Relaxed surfaces of Co2SiGe (P21)

Miller indices refer to the conventional cell with roughly a = 4.5 Å, b = 4.5 Å, c = 4.5 Å, beta = 90.2°. A slab's termination, or an adsorbate's site, needn't be the most stable one. Unless it was free, the lattice is the bulk crystal's, which may come from another functional.

A (100) slab (12 Co, 6 Ge and 6 Si atoms), relaxed in r2SCAN:
24
Lattice="4.4786 0 0 0 4.4898 0 0 0 26.1447" pbc="T T F"
Ge 0.753 0.49 6.994
Co 1.58 2.735 7.231
Si 3.786 2.652 7.802
Co 2.921 0.496 7.987
Co 0.632 4.003 9.232
Si 1.497 1.803 9.283
Ge 2.93 4.001 10.092
Co 3.847 1.722 10.183
Co 1.607 2.635 11.486
Ge 0.694 0.351 11.555
Si 3.759 2.554 12.372
Co 2.864 0.432 12.46
Co 0.625 3.879 13.685
Si 1.519 1.757 13.772
Ge 2.933 3.96 14.59
Co 3.847 1.676 14.658
Co 1.607 2.589 15.962
Ge 0.691 0.31 16.052
Co 2.871 0.308 16.912
Si 3.736 2.508 16.862
Co 0.682 3.815 18.158
Si 1.547 1.66 18.342
Co 3.819 1.577 18.914
Ge 2.992 3.821 19.151

A (102) slab (24 Co, 12 Ge and 12 Si atoms), relaxed in r2SCAN:
48
Lattice="4.4786 0 0 0 10.0566 0 0 0 24.6174" pbc="T T F"
Ge 0.643 7.623 6.868
Co 1.66 2.517 7.193
Ge 2.904 4.556 7.21
Si 1.604 0.211 7.304
Si 3.84 1.774 7.307
Co 0.636 5.325 7.297
Co 2.824 6.911 7.541
Co 3.866 9.462 7.651
Ge 0.666 3.615 8.948
Co 1.65 8.707 9.039
Co 0.662 1.254 9.198
Si 1.507 6.247 9.231
Si 3.807 7.852 9.32
Co 2.84 2.821 9.522
Ge 2.96 0.498 9.62
Co 3.794 5.43 9.582
Co 1.592 4.715 10.998
Ge 0.706 9.632 11.023
Co 0.638 7.296 11.119
Si 1.513 2.279 11.276
Si 3.759 3.882 11.321
Co 2.875 8.856 11.513
Co 3.852 1.435 11.609
Ge 2.943 6.532 11.595
Co 1.613 0.692 13.008
Ge 0.704 5.652 13.022
Co 0.636 3.328 13.104
Si 1.52 8.301 13.297
Si 3.753 9.905 13.342
Co 2.878 4.888 13.498
Ge 2.946 2.552 13.594
Co 3.832 7.468 13.619
Ge 0.721 1.629 14.997
Co 1.555 6.753 15.036
Co 0.601 9.363 15.095
Si 1.568 4.332 15.297
Co 2.901 0.873 15.419
Si 3.746 5.937 15.386
Co 3.89 3.476 15.578
Ge 2.905 8.568 15.669
Co 1.627 2.722 16.966
Co 0.585 5.272 17.077
Si 1.601 0.353 17.311
Si 3.843 1.916 17.313
Co 2.875 6.859 17.32
Ge 0.664 7.628 17.408
Co 3.899 9.666 17.424
Ge 2.882 4.56 17.749

A (011) slab (16 Co, 8 Ge and 8 Si atoms), relaxed in r2SCAN with the first 12 atoms held:
32
Lattice="4.477 0 0 0.0448 6.3414 0 0 0 26.2773" pbc="T T F"
Co 3.813 1.65 10.796
Si 0.678 6.092 10.788
Co 2.864 5.548 11.452
Co 0.574 3.961 11.655
Co 1.523 1.444 12.383
Ge 2.907 3.343 12.364
Si 3.709 0.779 12.926
Ge 1.481 5.525 13.351
Si 0.633 2.914 13.959
Co 3.813 4.813 13.967
Co 2.82 2.369 14.623
Co 0.53 0.782 14.825
Ge 1.597 5.314 6.952
Si 0.632 2.882 7.679
Co 3.884 4.77 7.696
Co 2.84 2.49 8.359
Co 0.649 0.746 8.475
Ge 2.944 0.234 8.968
Co 1.583 4.655 9.271
Si 3.755 3.991 9.786
Ge 1.478 2.331 10.188
Ge 2.862 0.145 15.552
Co 1.519 4.617 15.558
Si 3.693 3.949 16.119
Ge 1.457 2.354 16.525
Co 3.777 1.631 17.048
Si 0.648 6.011 17.341
Co 2.839 5.543 17.823
Co 0.443 3.851 17.968
Co 1.499 1.398 18.62
Ge 2.763 3.411 18.847
Si 3.716 0.866 19.168

A (010) slab (12 Co, 6 Ge and 6 Si atoms), relaxed in r2SCAN with the first 8 atoms held:
24
Lattice="4.477 0 0 0.0448 4.4896 0 0 0 26.1943" pbc="T T F"
Co 0.619 0.515 11.489
Ge 2.996 4.066 11.555
Si 0.723 2.636 12.381
Co 2.909 1.781 12.466
Co 3.903 3.975 13.728
Ge 1.526 0.424 13.794
Si 3.799 1.854 14.62
Co 1.613 2.708 14.706
Ge 2.894 4.128 6.98
Co 0.599 0.442 7.179
Si 0.674 2.649 7.804
Co 2.882 1.829 8.021
Ge 1.523 0.406 9.309
Co 3.851 3.981 9.26
Si 3.8 1.853 10.12
Co 1.607 2.713 10.232
Co 0.618 0.523 15.974
Ge 2.967 4.078 16.075
Co 2.945 1.777 16.89
Si 0.743 2.642 16.851
Co 3.946 4.058 18.197
Ge 1.615 0.437 18.651
Co 1.677 2.685 18.932
Si 3.919 1.904 18.962

A (101) slab (16 Co, 8 Ge and 8 Si atoms), relaxed in r2SCAN:
32
Lattice="4.4786 0 0 0 6.3721 0 0 0 26.2058" pbc="T T F"
Si 1.572 0.584 7.113
Ge 0.616 4.471 7.456
Co 3.853 0.066 7.697
Co 2.789 4.118 8.343
Co 0.708 2.345 8.426
Ge 2.981 1.885 8.909
Co 1.631 6.255 9.27
Si 3.789 5.562 9.762
Si 1.505 4.007 10.149
Ge 0.704 1.418 10.731
Co 3.848 3.324 10.73
Co 2.867 0.817 11.469
Co 0.642 5.593 11.634
Co 1.616 3.078 12.298
Ge 2.943 5.01 12.292
Si 3.766 2.385 12.876
Si 1.527 0.846 13.33
Co 3.855 0.153 13.908
Ge 0.704 4.593 13.914
Co 2.882 4.01 14.572
Co 0.628 2.414 14.737
Ge 2.944 1.813 15.474
Co 1.609 6.279 15.476
Si 3.744 5.596 16.056
Si 1.55 4.041 16.444
Co 3.871 3.348 16.936
Ge 0.742 1.346 17.297
Co 2.948 0.886 17.779
Co 0.55 5.485 17.863
Co 1.614 3.165 18.508
Ge 2.855 5.132 18.75
Si 3.811 2.647 19.093

A (021) slab (24 Co, 12 Ge and 12 Si atoms), relaxed in r2SCAN with the first 16 atoms held:
48
Lattice="4.477 0 0 0.0896 10.0341 0 0 0 24.6662" pbc="T T F"
Si 0.678 1.022 11.018
Co 1.613 6.142 11.062
Co 0.664 8.76 11.166
Ge 1.526 3.691 11.267
Si 3.799 5.339 11.367
Co 2.864 0.296 11.476
Co 3.858 2.822 11.626
Ge 2.996 7.95 11.645
Si 0.723 7.039 13.022
Co 1.568 2.125 13.066
Co 0.619 4.742 13.17
Ge 1.57 9.707 13.27
Si 3.754 1.321 13.371
Co 2.909 6.312 13.48
Ge 2.951 3.932 13.649
Co 3.903 8.838 13.63
Ge 1.616 1.636 7.086
Si 0.713 9.032 7.094
Co 1.649 4.095 7.236
Ge 2.951 6.037 7.156
Co 0.67 6.751 7.272
Si 3.859 3.419 7.39
Co 3.876 0.855 7.639
Co 2.937 8.396 7.561
Si 0.692 5.069 8.978
Co 1.594 0.148 9.067
Co 0.667 2.711 9.185
Ge 1.574 7.656 9.258
Si 3.861 9.37 9.372
Co 2.885 4.318 9.5
Ge 2.966 1.958 9.596
Co 3.863 6.827 9.627
Co 0.55 0.737 15.146
Si 0.718 2.993 15.074
Co 1.573 8.152 15.052
Ge 1.569 5.7 15.304
Si 3.782 7.347 15.384
Co 2.883 2.288 15.474
Co 3.898 4.807 15.615
Ge 2.942 9.973 15.685
Co 1.655 4.066 17.003
Co 0.563 6.694 17.125
Si 0.652 8.972 17.139
Si 3.888 3.294 17.333
Co 2.867 8.249 17.299
Co 3.892 0.926 17.468
Ge 1.623 1.676 17.639
Ge 2.885 5.951 17.805

A (110) slab (16 Co, 8 Ge and 8 Si atoms), relaxed in r2SCAN with the first 12 atoms held:
32
Lattice="4.4898 0 0 -0.0447 6.3324 0 0 0 26.2686" pbc="T T F"
Co 2.635 4.068 10.775
Co 1.721 1.561 11.435
Co 3.88 6.314 11.639
Si 1.757 5.742 12.328
Co 0.432 3.863 12.354
Si 2.554 3.173 12.926
Ge 0.349 1.59 13.342
Co 2.635 0.9 13.941
Ge 3.962 5.325 13.911
Co 1.676 4.726 14.601
Co 3.88 3.147 14.806
Si 1.757 2.574 15.494
Ge 0.47 1.475 6.96
Ge 3.945 5.242 7.461
Co 2.732 0.891 7.732
Co 1.675 4.826 8.333
Co 3.994 3.116 8.458
Si 1.821 2.634 8.984
Co 0.495 0.719 9.217
Si 2.611 0.01 9.772
Ge 0.328 4.754 10.159
Ge 4.004 2.17 10.72
Co 0.422 0.722 15.533
Si 2.549 0.051 16.102
Ge 0.303 4.743 16.482
Co 2.597 4.054 16.991
Ge 3.998 2.106 17.346
Co 1.714 1.615 17.798
Co 3.775 6.217 17.941
Co 0.399 3.907 18.631
Si 1.622 5.815 18.627
Si 2.587 3.418 19.17

A (001) slab (12 Co, 6 Ge and 6 Si atoms), relaxed in r2SCAN with the first 8 atoms held:
24
Lattice="4.477 0 0 0 4.4786 0 0 0 26.2221" pbc="T T F"
Co 0.53 0.636 11.5
Ge 1.436 2.941 11.591
Ge 2.862 0.702 12.438
Co 3.768 2.875 12.529
Co 1.478 3.853 13.796
Si 0.588 1.528 13.868
Co 2.775 1.613 14.723
Si 3.665 3.767 14.65
Ge 1.386 2.848 7.042
Co 0.623 0.604 7.275
Ge 2.888 0.66 7.759
Co 3.748 2.852 8.099
Co 1.53 3.797 9.323
Si 0.65 1.515 9.365
Si 3.701 3.784 10.142
Co 2.809 1.606 10.231
Co 0.478 0.633 15.983
Ge 1.392 2.935 16.112
Ge 2.813 0.715 16.923
Co 3.722 2.912 16.986
Co 1.373 3.89 18.299
Si 0.525 1.609 18.592
Co 2.768 1.659 19.058
Si 3.579 3.884 19.082

A (10-1) slab (16 Co, 8 Ge and 8 Si atoms), relaxed in r2SCAN:
32
Lattice="4.4786 0 0 0 6.3088 0 0 0 26.3445" pbc="T T F"
Ge 0.622 2.483 6.96
Si 1.597 4.976 7.638
Co 2.829 3.045 7.675
Co 3.885 5.432 8.322
Co 1.586 0.803 8.49
Si 3.751 1.3 8.999
Co 0.637 3.184 9.24
Ge 2.948 3.894 9.803
Ge 0.715 5.542 10.192
Si 1.537 1.765 10.738
Co 2.88 6.239 10.771
Co 3.876 2.356 11.454
Co 1.612 3.924 11.728
Co 0.636 0.048 12.374
Si 3.771 4.492 12.398
Ge 2.948 0.757 12.951
Ge 0.708 2.352 13.394
Si 1.532 4.926 13.946
Co 2.875 3.061 13.971
Co 3.851 5.494 14.616
Co 1.637 0.753 14.89
Si 3.776 1.344 15.606
Co 0.641 3.179 15.574
Ge 2.954 3.876 16.153
Ge 0.709 5.524 16.541
Co 2.876 6.233 17.105
Si 1.511 1.809 17.345
Co 3.826 2.306 17.854
Co 1.646 3.986 18.022
Co 0.589 0.064 18.669
Si 3.836 4.442 18.706
Ge 2.861 0.626 19.384

A (20-1) slab (24 Co, 12 Ge and 12 Si atoms), relaxed in r2SCAN:
48
Lattice="4.4786 0 0 0 9.9937 0 0 0 27.1895" pbc="T T F"
Ge 0.626 1.799 7.081
Co 2.861 2.065 7.903
Co 1.571 9.807 8.178
Si 1.612 3.916 8.442
Si 3.788 9.94 8.675
Ge 0.754 7.695 8.88
Co 3.883 4.158 9.23
Co 0.617 1.781 9.449
Co 2.911 8.134 9.802
Co 1.597 5.703 9.874
Ge 2.931 2.224 10.182
Si 1.5 9.867 10.417
Si 3.764 6.027 10.538
Ge 0.703 3.672 11.041
Co 3.847 0.224 11.256
Co 0.645 7.758 11.331
Co 2.863 4.172 11.786
Co 1.599 1.629 12.004
Ge 2.95 8.2 12.127
Si 1.525 5.919 12.333
Si 3.763 1.961 12.804
Ge 0.697 9.586 13.075
Co 3.877 6.231 13.205
Co 0.62 3.754 13.35
Co 2.86 0.094 13.839
Co 1.638 7.61 13.985
Ge 2.937 4.255 14.115
Si 1.524 1.887 14.385
Si 3.764 7.923 14.856
Ge 0.71 5.642 15.062
Co 3.838 2.219 15.186
Co 0.624 9.67 15.404
Co 1.608 3.624 15.934
Co 2.884 6.083 15.858
Ge 2.942 0.176 16.149
Si 1.525 7.814 16.651
Si 3.739 3.974 16.773
Ge 0.691 1.624 17.008
Co 3.836 8.139 17.316
Co 0.672 5.707 17.388
Co 2.856 2.067 17.741
Co 1.644 9.684 17.959
Ge 2.993 6.147 18.309
Si 1.549 3.901 18.515
Si 3.852 9.925 18.748
Co 3.81 4.034 19.012
Co 0.621 1.782 19.286
Ge 2.866 2.049 20.109
